Relaxed structures: P63/mmc Os(10-11) on P63mc AlN(11-20)

4 cells of Os(10-11) on 2 of AlN(11-20), with [1-210] along [1-100]; the film is strained by +1.1% and −1.6% in the plane and +0.2% along its normal. The learned potential PET-MAD placed the film on the substrate, for up to three pairs of terminations. DFT then relaxed up to 6 Å on each side of the interface, with the rest of the substrate held and the rest of the film rigid, and the same atoms of each slab alone.

The interface (Al48N48Os48), relaxed in r2SCAN+rVV10:
144
Lattice="0 5.3721 0 -9.9436 0 0 0 0 43.2" pbc="T T F"
N -6.837 0.896 6.834
N -1.865 0.896 6.834
N -9.321 4.478 6.835
N -4.349 4.478 6.835
Al -5.074 0.734 7.005
Al -0.103 0.734 7.005
Al -7.559 4.64 7.002
Al -2.587 4.64 7.002
Al -7.456 1.804 8.318
Al -2.484 1.804 8.318
Al -4.971 3.568 8.316
Al 0.001 3.568 8.316
N -9.352 1.79 8.355
N -4.381 1.79 8.355
N -6.867 3.582 8.353
N -1.895 3.582 8.353
N -6.881 0.905 9.91
Al -4.981 0.891 9.929
N -1.909 0.905 9.91
Al -0.009 0.891 9.929
N -9.366 4.468 9.91
Al -7.466 4.482 9.928
N -4.394 4.468 9.91
Al -2.494 4.482 9.928
N -9.361 1.79 11.463
Al -7.466 1.794 11.465
N -4.389 1.79 11.463
Al -2.494 1.794 11.465
N -6.876 3.582 11.462
Al -4.98 3.579 11.464
N -1.904 3.582 11.462
Al -0.009 3.579 11.464
N -6.878 0.895 13.011
Al -4.98 0.895 13.011
N -1.906 0.895 13.011
Al -0.008 0.895 13.011
N -9.364 4.477 13.011
Al -7.466 4.477 13.011
N -4.392 4.477 13.011
Al -2.494 4.477 13.011
N -9.364 1.791 14.562
Al -7.466 1.791 14.562
N -4.392 1.791 14.562
Al -2.494 1.791 14.562
N -6.878 3.581 14.562
Al -4.98 3.581 14.562
N -1.906 3.581 14.562
Al -0.008 3.581 14.562
N -6.878 0.895 16.113
Al -4.98 0.895 16.113
N -1.906 0.895 16.113
Al -0.008 0.895 16.113
N -9.364 4.477 16.113
Al -7.466 4.477 16.113
N -4.392 4.477 16.113
Al -2.494 4.477 16.113
N -9.364 1.791 17.664
Al -7.466 1.791 17.664
N -4.392 1.791 17.664
Al -2.494 1.791 17.664
N -6.878 3.581 17.664
Al -4.98 3.581 17.664
N -1.906 3.581 17.664
Al -0.008 3.581 17.664
N -6.877 0.9 19.208
Al -4.979 0.905 19.224
N -1.906 0.89 19.213
Al -0.009 0.891 19.218
N -9.366 4.471 19.216
Al -7.466 4.482 19.209
N -4.388 4.485 19.212
Al -2.493 4.471 19.227
Al -7.467 1.807 20.749
N -9.365 1.776 20.776
N -4.394 1.814 20.774
Al -2.502 1.778 20.761
N -6.874 3.595 20.751
Al -4.977 3.606 20.77
N -1.905 3.565 20.79
Al -0.009 3.562 20.764
N -6.87 0.901 22.28
Al -4.999 0.947 22.35
N -1.895 0.854 22.291
Al -0.011 0.858 22.337
N -9.353 4.458 22.303
Al -7.47 4.51 22.294
N -4.354 4.551 22.294
Al -2.479 4.441 22.367
N -6.813 3.571 23.724
N -9.322 1.742 23.833
Al -2.58 1.654 23.809
Al -7.483 1.836 23.78
N -4.379 1.93 23.817
Al -9.888 3.537 23.837
Al -4.948 3.697 23.825
N -1.82 3.542 23.939
Os -1.708 5.038 25.727
Os -6.765 3.704 25.8
Os -6.612 0.918 25.91
Os -1.648 2.438 25.874
Os -9.332 1.073 25.963
Os -4.379 2.3 26.041
Os -4.369 4.998 26.105
Os -9.312 3.766 26.231
Os -2.797 1.019 27.769
Os -7.783 2.326 27.806
Os -2.831 3.694 27.767
Os -7.776 5.079 27.847
Os -5.47 3.683 28.125
Os -0.513 5.083 28.147
Os -5.443 1.019 28.189
Os -0.494 2.352 28.172
Os -8.946 1.016 29.913
Os -3.959 2.366 29.903
Os -8.936 3.71 29.909
Os -3.974 5.036 29.903
Os -1.69 1.018 30.239
Os -6.65 2.36 30.238
Os -1.675 3.708 30.23
Os -6.648 5.039 30.259
Os -5.124 1.017 31.967
Os -0.152 2.36 31.967
Os -5.124 3.703 31.967
Os -0.152 5.046 31.967
Os -7.794 1.017 32.315
Os -2.822 2.36 32.315
Os -7.794 3.703 32.315
Os -2.822 5.046 32.315
Os -1.315 1.016 34.093
Os -6.287 2.359 34.093
Os -1.315 3.702 34.093
Os -6.287 5.045 34.093
Os -3.999 1.017 34.398
Os -8.97 2.36 34.398
Os -3.999 3.703 34.398
Os -8.97 5.046 34.398
Os -7.376 1.017 36.095
Os -2.404 2.36 36.095
Os -7.376 3.703 36.095
Os -2.404 5.046 36.095
Os -0.148 1.017 36.375
Os -5.12 2.36 36.375
Os -0.148 3.703 36.375
Os -5.12 5.046 36.375

The strained slab of P63/mmc Os(10-11) alone (Os48), relaxed in r2SCAN+rVV10:
48
Lattice="0 5.3721 0 -9.9436 0 0 0 0 24" pbc="T T F"
Os -6.6 1.037 6.742
Os -1.629 2.38 6.742
Os -6.6 3.723 6.742
Os -1.629 5.066 6.742
Os -9.321 1.037 7.042
Os -4.35 2.38 7.042
Os -9.322 3.723 7.042
Os -4.35 5.066 7.042
Os -2.788 1.037 8.703
Os -7.76 2.38 8.703
Os -2.788 3.723 8.703
Os -7.76 5.066 8.703
Os -5.467 1.037 9.023
Os -0.495 2.38 9.023
Os -5.466 3.723 9.023
Os -0.495 5.066 9.023
Os -8.929 1.037 10.802
Os -3.958 2.38 10.802
Os -8.929 3.723 10.802
Os -3.958 5.066 10.802
Os -1.664 1.037 11.147
Os -6.636 2.38 11.147
Os -1.664 3.723 11.147
Os -6.636 5.066 11.147
Os -5.114 1.037 12.86
Os -0.142 2.38 12.86
Os -5.114 3.723 12.86
Os -0.142 5.066 12.86
Os -7.784 1.037 13.209
Os -2.812 2.38 13.209
Os -7.784 3.723 13.209
Os -2.812 5.066 13.209
Os -1.305 1.037 14.986
Os -6.277 2.38 14.986
Os -1.305 3.723 14.986
Os -6.277 5.066 14.986
Os -3.989 1.037 15.291
Os -8.961 2.381 15.291
Os -3.989 3.724 15.291
Os -8.961 5.067 15.291
Os -7.366 1.038 16.988
Os -2.395 2.381 16.988
Os -7.366 3.724 16.988
Os -2.395 5.067 16.988
Os -0.139 1.038 17.268
Os -5.11 2.381 17.268
Os -0.139 3.724 17.268
Os -5.11 5.067 17.268
